Relaxed structures: I4/mmm TiAl3(112) on C2/m Sr2Ru3O10(100)

4 cells of TiAl3(112) on 3 of Sr2Ru3O10(100), with [1-10] along [010]; the film is strained by +2.5% and −2.9% in the plane and +0.4% along its normal. The learned potential PET-MAD placed the film on the substrate, for up to three pairs of terminations. DFT then relaxed up to 6 Å on each side of the interface, with the rest of the substrate held and the rest of the film rigid, and the same atoms of each slab alone.

The interface (72 Al, 90 O, 27 Ru, 18 Sr and 24 Ti atoms), relaxed in r2SCAN+rVV10:
231
Lattice="5.5284 0 0 0 19.6236 0 0 0 43.2" pbc="T T F"
O 0.013 2.201 7.582
O 0.013 8.742 7.582
O 0.013 15.284 7.582
Sr 2.772 2.149 7.713
Sr 2.772 8.69 7.713
Sr 2.772 15.231 7.713
O 0.008 6.142 7.832
O 0.008 12.683 7.832
O 0.008 19.225 7.832
O 2.771 6.132 8.024
O 2.771 12.673 8.024
O 2.771 19.214 8.024
O 1.377 3.977 9.048
O 4.169 3.977 9.049
O 1.377 10.518 9.048
O 4.169 10.518 9.049
O 1.377 17.059 9.048
O 4.169 17.06 9.049
Ru 0.007 2.687 9.302
Ru 1.256 5.96 9.264
Ru 4.289 5.96 9.262
Ru 0.007 9.228 9.302
Ru 1.256 12.501 9.264
Ru 4.289 12.501 9.262
Ru 0.007 15.77 9.302
Ru 1.256 19.042 9.264
Ru 4.289 19.043 9.262
O 1.421 1.33 9.583
O 4.125 1.329 9.579
O 1.421 7.871 9.583
O 4.125 7.87 9.579
O 1.421 14.412 9.583
O 4.125 14.411 9.579
O 2.772 5.72 10.416
O 2.772 12.261 10.416
O 2.772 18.802 10.416
O 0.009 5.767 10.74
O 0.009 12.308 10.74
O 0.009 18.849 10.74
O 0.011 2.801 11.11
Sr 2.77 3.208 11.149
O 0.011 9.343 11.11
Sr 2.77 9.749 11.149
O 0.011 15.884 11.11
Sr 2.77 16.29 11.149
Sr 0 0.801 12.751
O 2.764 1.257 12.761
Sr 0 7.343 12.751
O 2.764 7.798 12.761
Sr 0 13.884 12.751
O 2.764 14.34 12.761
O 2.764 4.651 13.143
O 2.764 11.192 13.143
O 2.764 17.733 13.143
O 0 4.701 13.411
O 0 11.242 13.411
O 0 17.783 13.411
O 1.392 2.652 14.518
O 4.136 2.652 14.518
O 1.392 9.193 14.518
O 4.136 9.193 14.518
O 1.392 15.734 14.518
O 4.136 15.734 14.518
Ru 2.764 1.327 14.611
Ru 1.498 4.597 14.611
Ru 4.03 4.597 14.611
Ru 2.764 7.868 14.611
Ru 1.498 11.138 14.611
Ru 4.03 11.138 14.611
Ru 2.764 14.409 14.611
Ru 1.498 17.68 14.611
Ru 4.03 17.68 14.611
O 1.392 0.001 14.704
O 4.136 0.001 14.704
O 1.392 6.543 14.704
O 4.136 6.543 14.704
O 1.392 13.084 14.704
O 4.136 13.084 14.704
O 0 4.493 15.811
O 0 11.035 15.811
O 0 17.576 15.811
O 2.764 4.543 16.078
O 2.764 11.085 16.078
O 2.764 17.626 16.078
O 2.764 1.396 16.461
Sr 0 1.852 16.47
O 2.764 7.937 16.461
Sr 0 8.393 16.47
O 2.764 14.478 16.461
Sr 0 14.934 16.47
Sr 2.902 6.04 17.928
O 5.193 19.513 17.905
O 0.05 6.203 17.995
Sr 2.831 12.444 18.016
O 0.157 13.017 17.994
Sr 2.672 18.867 18.025
O 0.238 9.931 18.614
O 0.015 3.18 18.761
O 5.329 16.371 18.758
O 3.085 10.068 18.962
O 2.493 16.417 19.082
O 3.236 3.887 19.334
O 1.625 1.215 19.387
Ru 1.651 3.117 19.631
Ru 0.249 6.484 19.743
O 1.621 7.807 19.739
Ru 0.029 13.102 19.75
Ru 5.48 19.612 19.655
O 4.46 7.864 19.882
Ru 1.504 9.81 20.039
O 4.065 14.361 19.991
O 1.504 11.82 20.113
Ru 4.581 9.775 20.166
Ru 4.084 16.384 20.219
O 4.005 18.41 20.166
Ru 0.993 16.393 20.315
O 1.173 18.398 20.358
Ru 4.738 3.307 20.464
O 4.447 11.788 20.495
O 1.099 14.421 20.511
O 1.584 5.221 20.572
O 4.716 1.366 20.663
O 4.725 5.324 20.979
Sr 2.702 0.359 21.362
Sr 3.006 6.993 21.427
Sr 2.805 13.152 21.535
O 0.388 9.543 21.634
O 2.533 16.39 21.647
O 3.124 9.58 21.794
O 5.241 16.476 21.861
Al 0.663 4.692 22.105
O 4.86 3.583 22.924
O 1.998 3.814 23.084
O 0.745 6.3 23.082
O 4.851 13.553 23.227
O 4.987 0.501 23.288
Al 0.58 9.688 23.433
Al 2.287 16.762 23.383
Ti 3.332 9.548 23.621
Al 4.901 16.795 23.662
Ti 3.48 4.395 24.023
Al 4.951 2.158 24.102
Al 4.849 7.026 24.137
Al 0.734 14.461 24.122
Al 0.879 19.208 24.052
Al 2.081 2.192 24.247
Al 4.805 11.933 24.187
Al 2.006 7.002 24.281
Ti 3.48 14.334 24.321
Ti 3.587 19.249 24.302
Al 2.03 11.893 24.386
Al 3.455 3.125 26.416
Al 4.85 5.574 26.433
Ti 0.672 8.037 26.376
Al 4.862 15.388 26.416
Ti 0.642 17.827 26.36
Al 2.064 0.636 26.499
Al 4.819 0.659 26.542
Ti 0.68 3.085 26.454
Al 2.071 5.56 26.488
Al 3.452 8.116 26.455
Al 2.044 10.46 26.516
Al 4.85 10.484 26.479
Ti 0.696 12.916 26.504
Al 3.462 12.916 26.526
Al 2.066 15.392 26.481
Al 3.424 17.752 26.461
Al 0.696 1.682 28.752
Ti 3.463 1.681 28.753
Al 2.089 4.133 28.755
Al 4.842 4.135 28.756
Al 0.696 6.588 28.752
Ti 3.463 6.586 28.753
Al 2.089 9.039 28.755
Al 4.842 9.04 28.756
Al 0.696 11.494 28.752
Ti 3.463 11.492 28.753
Al 2.089 13.945 28.755
Al 4.842 13.946 28.756
Al 0.696 16.4 28.752
Ti 3.463 16.398 28.753
Al 2.089 18.851 28.755
Al 4.842 18.852 28.756
Ti 0.699 0.283 31.044
Al 3.46 0.284 31.042
Al 2.077 2.737 31.047
Al 4.853 2.735 31.045
Ti 0.699 5.189 31.044
Al 3.46 5.19 31.042
Al 2.077 7.643 31.047
Al 4.853 7.641 31.045
Ti 0.699 10.094 31.044
Al 3.46 10.096 31.042
Al 2.077 12.548 31.047
Al 4.853 12.547 31.045
Ti 0.699 15 31.044
Al 3.46 15.002 31.042
Al 2.077 17.454 31.047
Al 4.853 17.453 31.045
Al 2.09 1.308 33.337
Al 4.841 1.308 33.336
Al 0.701 3.77 33.298
Ti 3.466 3.756 33.338
Al 2.09 6.214 33.337
Al 4.841 6.214 33.336
Al 0.701 8.676 33.298
Ti 3.466 8.662 33.338
Al 2.09 11.12 33.337
Al 4.841 11.12 33.336
Al 0.701 13.582 33.298
Ti 3.466 13.568 33.338
Al 2.09 16.026 33.337
Al 4.841 16.026 33.336
Al 0.701 18.488 33.298
Ti 3.466 18.474 33.338
Ti 0.702 2.351 35.573
Al 2.048 4.742 35.613
Al 4.884 4.744 35.609
Ti 0.702 7.257 35.573
Al 2.048 9.648 35.613
Al 4.884 9.65 35.609
Ti 0.702 12.162 35.573
Al 2.048 14.554 35.613
Al 4.884 14.556 35.609
Ti 0.702 17.068 35.573
Al 2.048 19.46 35.613
Al 4.884 19.462 35.609
Al 3.469 2.205 35.675
Al 3.469 7.111 35.675
Al 3.469 12.017 35.675
Al 3.469 16.923 35.675

The strained slab of I4/mmm TiAl3(112) alone (72 Al and 24 Ti atoms), relaxed in r2SCAN+rVV10:
96
Lattice="5.5284 0 0 0 19.6236 0 0 0 25.6" pbc="T T F"
Al 0.756 4.637 6.988
Al 0.756 9.543 6.988
Al 0.756 14.449 6.988
Al 0.756 19.355 6.988
Al 2.179 2.088 7.089
Al 4.861 2.087 7.088
Ti 3.52 4.501 7.134
Al 2.179 6.994 7.089
Al 4.861 6.993 7.088
Ti 3.52 9.407 7.134
Al 2.179 11.9 7.089
Al 4.861 11.899 7.088
Ti 3.52 14.313 7.134
Al 2.179 16.806 7.089
Al 4.861 16.805 7.088
Ti 3.52 19.219 7.134
Ti 0.756 3.097 9.338
Ti 0.756 8.003 9.338
Ti 0.756 12.909 9.338
Ti 0.756 17.815 9.338
Al 2.139 0.639 9.352
Al 4.9 0.638 9.353
Al 3.52 3.079 9.391
Al 2.139 5.545 9.352
Al 4.9 5.544 9.353
Al 3.52 7.985 9.391
Al 4.9 10.45 9.353
Al 2.139 10.45 9.352
Al 3.52 12.891 9.391
Al 2.139 15.356 9.352
Al 4.9 15.356 9.353
Al 3.52 17.797 9.391
Al 0.752 1.668 11.655
Ti 3.519 1.667 11.656
Al 2.145 4.12 11.658
Al 4.898 4.121 11.66
Al 0.752 6.574 11.655
Ti 3.519 6.573 11.656
Al 2.145 9.025 11.658
Al 4.898 9.027 11.66
Al 0.752 11.48 11.655
Ti 3.519 11.479 11.656
Al 2.145 13.931 11.658
Al 4.898 13.933 11.66
Al 0.752 16.386 11.655
Ti 3.519 16.384 11.656
Al 2.145 18.837 11.658
Al 4.898 18.838 11.66
Ti 0.755 0.269 13.947
Al 3.516 0.271 13.945
Al 2.134 2.723 13.95
Al 4.91 2.722 13.948
Ti 0.755 5.175 13.947
Al 3.516 5.176 13.945
Al 2.134 7.629 13.95
Al 4.91 7.628 13.948
Ti 0.755 10.081 13.947
Al 3.516 10.082 13.945
Al 2.134 12.535 13.95
Al 4.91 12.533 13.948
Ti 0.755 14.987 13.947
Al 3.516 14.988 13.945
Al 2.134 17.441 13.95
Al 4.91 17.439 13.948
Al 2.147 1.294 16.241
Al 4.897 1.295 16.239
Ti 3.522 3.742 16.241
Al 0.757 3.756 16.202
Al 2.147 6.2 16.241
Al 4.897 6.2 16.239
Ti 3.522 8.648 16.241
Al 0.757 8.662 16.202
Al 2.147 11.106 16.241
Al 4.897 11.106 16.239
Al 0.757 13.568 16.202
Ti 3.522 13.554 16.241
Al 2.147 16.012 16.241
Al 4.897 16.012 16.239
Al 0.757 18.474 16.202
Ti 3.522 18.46 16.241
Ti 0.758 2.337 18.476
Al 2.105 4.729 18.516
Al 4.941 4.731 18.512
Ti 0.758 7.243 18.476
Al 2.105 9.635 18.516
Al 4.941 9.637 18.512
Ti 0.758 12.149 18.476
Al 2.105 14.541 18.516
Al 4.941 14.543 18.512
Ti 0.758 17.055 18.476
Al 2.105 19.447 18.516
Al 4.941 19.448 18.512
Al 3.525 2.192 18.578
Al 3.525 7.098 18.578
Al 3.525 12.003 18.578
Al 3.525 16.909 18.578
